Relaxed crystal structures

Y16Hf8ON23 (Immm), no spin, relaxed in r2SCAN:
{"group": "Immm", "cell": {"a": 6.669, "b": 9.534, "c": 20.234}, "sites": [["O", "2a", 0, 0, 0], ["N", "2b", 0, 0.5, 0.5], ["N", "2c", 0.5, 0.5, 0], ["N", "2d", 0.5, 0, 0.5], ["N", "8k", 0.25, 0.25, 0.25], ["Hf", "4g", 0, 0.2665, 0], ["Hf", "4h", 0, 0.2469, 0.5], ["Hf", "8m", 0.2498, 0, 0.2497], ["Y", "8l", 0, 0.2506, 0.1666], ["Y", "8l", 0, 0.2495, 0.3332], ["Y", "8m", 0.2512, 0, 0.0837], ["Y", "8m", 0.2478, 0, 0.4151], ["N", "4i", 0, 0, 0.1726], ["N", "4i", 0, 0, 0.3254], ["N", "4j", 0.5, 0, 0.1721], ["N", "4j", 0.5, 0, 0.3253], ["N", "16o", 0.2485, 0.2494, 0.0757]]}

Y16Hf8N23F (Immm), no spin, relaxed in r2SCAN:
{"group": "Immm", "cell": {"a": 6.672, "b": 9.56, "c": 20.251}, "sites": [["F", "2a", 0, 0, 0], ["N", "2b", 0, 0.5, 0.5], ["N", "2c", 0.5, 0.5, 0], ["N", "2d", 0.5, 0, 0.5], ["N", "8k", 0.25, 0.25, 0.25], ["Hf", "4g", 0, 0.2767, 0], ["Hf", "4h", 0, 0.247, 0.5], ["Hf", "8m", 0.2495, 0, 0.2499], ["Y", "8l", 0, 0.2508, 0.1664], ["Y", "8l", 0, 0.2482, 0.3326], ["Y", "8m", 0.258, 0, 0.0865], ["Y", "8m", 0.2461, 0, 0.4145], ["N", "4i", 0, 0, 0.1724], ["N", "4i", 0, 0, 0.3254], ["N", "4j", 0.5, 0, 0.1716], ["N", "4j", 0.5, 0, 0.3253], ["N", "16o", 0.2473, 0.2482, 0.0754]]}
